Relaxed crystal structures

MgBi2 (I4122), relaxed in r2SCAN+rVV10:
{"group": "I4_122", "cell": {"a": 8.788, "c": 5.114}, "sites": [["Mg", "4b", 0, 0, 0.5], ["Bi", "8f", 0.0278, 0.25, 0.125]]}

Mg3BiSb5 (I212121), relaxed in r2SCAN+rVV10:
{"group": "I2_12_12_1", "cell": {"a": 8.427, "b": 8.817, "c": 15.016}, "sites": [["Mg", "4c", 0, 0.25, 0.3772], ["Mg", "4c", 0, 0.25, 0.7072], ["Mg", "4c", 0, 0.25, 0.0383], ["Bi", "4a", 0.0192, 0, 0.25], ["Sb", "8d", 0.0315, -0.0001, 0.5842], ["Sb", "4b", 0.25, 0.7986, 0], ["Sb", "8d", 0.2502, 0.7948, 0.3344]]}

Mg3CdSb8 (C222), relaxed in r2SCAN+rVV10:
{"group": "C222", "cell": {"a": 12.185, "b": 12.137, "c": 5.004}, "sites": [["Cd", "2a", 0, 0, 0], ["Mg", "2c", 0.5, 0, 0.5], ["Mg", "4k", 0.25, 0.25, 0.248], ["Sb", "8l", 0.1462, 0.1049, 0.6264], ["Sb", "8l", 0.644, 0.1057, 0.1249]]}

Mg5Bi2Sb8 (I4122), relaxed in r2SCAN+rVV10:
{"group": "I4_122", "cell": {"a": 8.632, "c": 25.075}, "sites": [["Mg", "4a", 0, 0, 0], ["Mg", "8c", 0, 0, 0.2038], ["Mg", "8c", 0, 0, 0.3989], ["Bi", "8f", 0.0276, 0.25, 0.125], ["Sb", "16g", 0.0383, 0.2494, 0.3244], ["Sb", "16g", 0.0399, 0.248, 0.5258]]}

Mg2ZnSb6 (I4122), relaxed in r2SCAN+rVV10:
{"group": "I4_122", "cell": {"a": 8.498, "c": 14.732}, "sites": [["Zn", "4a", 0, 0, 0], ["Mg", "8c", 0, 0, 0.3341], ["Sb", "8f", 0.0345, 0.25, 0.125], ["Sb", "16g", 0.0374, 0.2509, 0.4584]]}

MgSb2 (P21/c), relaxed in r2SCAN+rVV10:
{"group": "P2_1/c", "cell": {"a": 10.702, "b": 8.801, "c": 9.263, "beta": 102.47}, "sites": [["Mg", "4e", 0.0431, 0.2561, 0.3872], ["Mg", "4e", 0.3898, 0.1004, 0.2242], ["Sb", "4e", 0.3847, 0.428, 0.2187], ["Sb", "4e", 0.2413, 0.4776, 0.4373], ["Sb", "4e", 0.2347, 1.0257, 0.4309], ["Sb", "4e", 0.1042, 0.7488, 0.3995]]}

Mg3BiSb5 (R3m), relaxed in r2SCAN+rVV10:
{"group": "R3m", "cell": {"a": 4.473, "c": 48.521}, "sites": [["Mg", "3a", 0, 0, 0], ["Mg", "3a", 0, 0, 0.3864], ["Mg", "3a", 0, 0, 0.614], ["Sb", "3a", 0, 0, 0.7002], ["Sb", "3a", 0, 0, 0.2985], ["Sb", "3a", 0, 0, 0.446], ["Sb", "3a", 0, 0, 0.5543], ["Sb", "3a", 0, 0, 0.859], ["Bi", "3a", 0, 0, 0.1434]]}

Mg3BiSb5 (I212121), relaxed in r2SCAN+rVV10:
{"group": "I2_12_12_1", "cell": {"a": 8.443, "b": 26.441, "c": 5.001}, "sites": [["Mg", "4c", 0, 0.25, 0.6207], ["Mg", "8d", 0.005, 0.0865, 0.8763], ["Bi", "4a", 0.0192, 0, 0.25], ["Sb", "8d", 0.0329, 0.3323, 0.2503], ["Sb", "4b", 0.25, 0.2645, 0], ["Sb", "4b", 0.25, 0.5999, 0], ["Sb", "4b", 0.25, 0.9312, 0]]}
